Relaxed structures: P-3m1 Ta2C(01-11) on I-4 InPS4(100)

6 cells of Ta2C(01-11) on 2 of InPS4(100), with [2-1-10] along [001]; the film is strained by +0.3% and −2.7% in the plane and +0.8% along its normal. The learned potential PET-MAD placed the film on the substrate, for up to three pairs of terminations. DFT then relaxed up to 6 Å on each side of the interface, with the rest of the substrate held and the rest of the film rigid, and the same atoms of each slab alone.

The interface (30 C, 14 In, 14 P, 56 S and 60 Ta atoms), relaxed in r2SCAN+rVV10:
174
Lattice="0 9.0581 0 -11.2745 0 0 0 0 44.8" pbc="T T F"
S -7.481 7.943 7.078
S -1.844 7.943 7.078
S -9.934 5.667 7.233
S -4.297 5.667 7.233
P -8.688 6.724 8.236
P -3.051 6.724 8.236
In -6.093 8.206 9.081
In -0.456 8.206 9.081
S -7.201 5.721 9.392
S -1.564 5.721 9.392
S -9.459 7.907 9.79
S -3.822 7.907 9.79
S -10.206 3.353 9.893
S -4.569 3.353 9.893
S -7.042 1.204 10.153
S -1.405 1.204 10.153
P -5.648 2.244 11.234
P -0.01 2.244 11.234
In -8.457 4.534 11.236
In -2.82 4.534 11.236
S -9.944 1.145 12.309
S -4.306 1.145 12.309
S -6.728 3.345 12.589
S -1.091 3.345 12.589
S -7.365 7.874 12.71
S -1.728 7.874 12.71
S -9.804 5.713 12.968
S -4.167 5.713 12.968
In -5.637 0 14.059
In 0 0 14.059
P -8.456 6.794 14.059
P -2.819 6.794 14.059
S -7.107 5.713 15.15
S -1.47 5.713 15.15
S -9.547 7.874 15.408
S -3.909 7.874 15.408
S -10.184 3.345 15.529
S -4.546 3.345 15.529
S -6.986 1.184 15.787
S -1.349 1.184 15.787
P -5.637 2.265 16.878
P 0 2.265 16.878
In -8.456 4.529 16.878
In -2.819 4.529 16.878
S -9.926 1.184 17.968
S -4.289 1.184 17.968
S -6.728 3.345 18.226
S -1.091 3.345 18.226
S -7.365 7.874 18.348
S -1.728 7.874 18.348
S -9.804 5.713 18.605
S -4.167 5.713 18.605
In -5.637 0 19.696
In 0 0 19.696
P -8.456 6.794 19.696
P -2.819 6.794 19.696
S -7.107 5.713 20.787
S -1.47 5.713 20.787
S -10.033 3.234 21.106
S -9.552 7.87 21.063
S -3.916 7.861 21.059
S -4.529 3.336 21.192
S -1.408 1.307 21.279
S -6.955 1.167 21.465
P -11.243 2.227 22.402
In -8.425 4.492 22.532
In -2.913 4.657 22.517
P -5.559 2.209 22.555
S -10.292 0.987 23.674
S -4.351 1.037 23.688
S -0.973 3.537 23.686
S -6.682 3.294 23.902
S -6.918 7.292 23.996
S -3.758 5.965 24.386
S -9.605 5.397 24.527
In -6.272 0.407 25.318
S -1.059 7.728 25.262
In -0.987 1.418 25.398
P -8.027 6.386 25.42
P -2.071 5.992 25.63
S -8.981 2.325 26.447
S -9.147 8.141 26.398
S -3.425 3.393 26.451
S -4.142 8.096 26.485
Ta -2.067 7.971 27.748
Ta -7.729 0.528 27.874
Ta -2.08 4.968 27.912
Ta -2.096 1.94 27.998
Ta -7.791 6.51 27.966
C -0.615 3.473 28.142
Ta -7.75 3.559 28.069
C -6.253 5.035 28.114
C -0.615 0.419 28.152
C -6.244 2.042 28.165
C -0.578 6.479 28.153
C -6.348 8.03 28.179
Ta -4.824 6.571 28.323
Ta -4.792 0.49 28.377
Ta -10.445 1.953 28.372
Ta -4.796 3.528 28.393
Ta -10.406 4.98 28.43
Ta -10.432 7.988 28.422
Ta -0.89 0.448 30.373
Ta -6.526 1.997 30.389
Ta -0.887 3.479 30.38
Ta -6.517 5.036 30.39
Ta -0.899 6.5 30.362
Ta -6.525 8.047 30.362
C -4.972 0.486 30.532
C -10.612 1.973 30.532
C -4.98 3.508 30.549
C -10.619 4.996 30.539
C -4.965 6.534 30.507
C -10.615 8.01 30.554
Ta -9.052 0.469 30.697
Ta -3.426 1.994 30.712
Ta -9.064 3.482 30.722
Ta -3.43 5.012 30.703
Ta -9.058 6.507 30.724
Ta -3.424 8.027 30.683
Ta -5.197 0.483 32.712
Ta -10.834 1.992 32.712
Ta -5.197 3.502 32.712
Ta -10.834 5.012 32.712
Ta -5.197 6.521 32.712
Ta -10.834 8.031 32.712
C -9.287 0.472 32.907
C -3.65 1.982 32.907
C -9.287 3.492 32.907
C -3.65 5.001 32.907
C -9.287 6.511 32.907
C -3.65 8.021 32.907
Ta -2.103 0.461 33.102
Ta -7.741 1.971 33.102
Ta -2.103 3.481 33.102
Ta -7.741 4.99 33.102
Ta -2.103 6.5 33.102
Ta -7.741 8.01 33.102
Ta -9.534 0.468 35.11
Ta -3.897 1.978 35.11
Ta -9.534 3.487 35.11
Ta -3.897 4.997 35.11
Ta -9.534 6.507 35.11
Ta -3.897 8.016 35.11
C -2.354 0.467 35.295
C -7.992 1.977 35.295
C -2.354 3.487 35.295
C -7.992 4.996 35.295
C -2.354 6.506 35.295
C -7.992 8.016 35.295
Ta -6.454 0.465 35.414
Ta -0.817 1.975 35.414
Ta -6.454 3.485 35.414
Ta -0.817 4.994 35.414
Ta -6.454 6.504 35.414
Ta -0.817 8.014 35.414
Ta -2.488 0.465 37.424
Ta -8.125 1.974 37.424
Ta -2.488 3.484 37.424
Ta -8.125 4.994 37.424
Ta -2.488 6.503 37.424
Ta -8.125 8.013 37.424
Ta -10.797 0.464 37.689
C -6.627 0.465 37.73
Ta -5.16 1.974 37.689
C -0.989 1.974 37.73
Ta -10.797 3.483 37.689
C -6.627 3.484 37.73
Ta -5.16 4.993 37.689
C -0.989 4.994 37.73
Ta -10.797 6.503 37.689
C -6.627 6.503 37.73
Ta -5.16 8.012 37.689
C -0.989 8.013 37.73

The strained slab of P-3m1 Ta2C(01-11) alone (30 C and 60 Ta atoms), relaxed in r2SCAN+rVV10:
90
Lattice="0 9.0581 0 -11.2745 0 0 0 0 23.04" pbc="T T F"
C -0.659 0.407 6.644
C -6.296 1.917 6.644
C -0.659 3.426 6.644
C -6.296 4.936 6.644
C -0.659 6.446 6.644
C -6.296 7.955 6.644
Ta -7.796 0.407 6.716
Ta -2.159 1.917 6.716
Ta -7.796 3.426 6.716
Ta -2.159 4.936 6.716
Ta -7.796 6.446 6.716
Ta -2.159 7.955 6.716
Ta -4.816 0.407 6.997
Ta -10.453 1.917 6.997
Ta -4.816 3.426 6.997
Ta -10.453 4.936 6.997
Ta -4.816 6.446 6.997
Ta -10.453 7.955 6.997
Ta -0.869 0.407 8.984
Ta -6.506 1.917 8.984
Ta -0.869 3.427 8.984
Ta -6.506 4.936 8.984
Ta -0.869 6.446 8.984
Ta -6.506 7.956 8.984
C -4.97 0.407 9.149
C -10.607 1.917 9.149
C -4.97 3.426 9.149
C -10.607 4.936 9.149
C -4.97 6.446 9.149
C -10.607 7.955 9.149
Ta -9.065 0.406 9.333
Ta -3.427 1.915 9.333
Ta -9.065 3.425 9.332
Ta -3.427 4.935 9.333
Ta -9.065 6.444 9.332
Ta -3.427 7.954 9.332
Ta -5.207 0.413 11.325
Ta -10.844 1.923 11.325
Ta -5.207 3.432 11.325
Ta -10.844 4.942 11.325
Ta -5.207 6.452 11.325
Ta -10.844 7.961 11.325
C -9.297 0.403 11.521
C -3.66 1.912 11.521
C -9.297 3.422 11.521
C -3.66 4.932 11.521
C -9.297 6.441 11.521
C -3.66 7.951 11.521
Ta -2.114 0.392 11.714
Ta -7.751 1.901 11.714
Ta -2.114 3.411 11.714
Ta -7.751 4.921 11.714
Ta -2.114 6.43 11.714
Ta -7.751 7.94 11.714
Ta -9.544 0.398 13.723
Ta -3.907 1.908 13.723
Ta -9.544 3.418 13.723
Ta -3.907 4.927 13.723
Ta -9.544 6.437 13.723
Ta -3.907 7.947 13.723
C -2.364 0.398 13.908
C -8.002 1.907 13.908
C -2.364 3.417 13.908
C -8.002 4.927 13.908
C -2.364 6.436 13.908
C -8.002 7.946 13.908
Ta -6.464 0.395 14.027
Ta -0.827 1.905 14.027
Ta -6.464 3.415 14.027
Ta -0.827 4.925 14.027
Ta -6.464 6.434 14.027
Ta -0.827 7.944 14.027
Ta -2.498 0.395 16.037
Ta -8.135 1.905 16.037
Ta -2.498 3.414 16.037
Ta -8.135 4.924 16.037
Ta -2.498 6.434 16.037
Ta -8.135 7.943 16.037
Ta -10.807 0.394 16.302
C -6.637 0.395 16.343
Ta -5.17 1.904 16.302
C -0.999 1.905 16.343
Ta -10.807 3.414 16.302
C -6.637 3.414 16.343
Ta -5.17 4.923 16.302
C -0.999 4.924 16.343
Ta -10.807 6.433 16.302
C -6.637 6.434 16.343
Ta -5.17 7.943 16.302
C -0.999 7.943 16.343
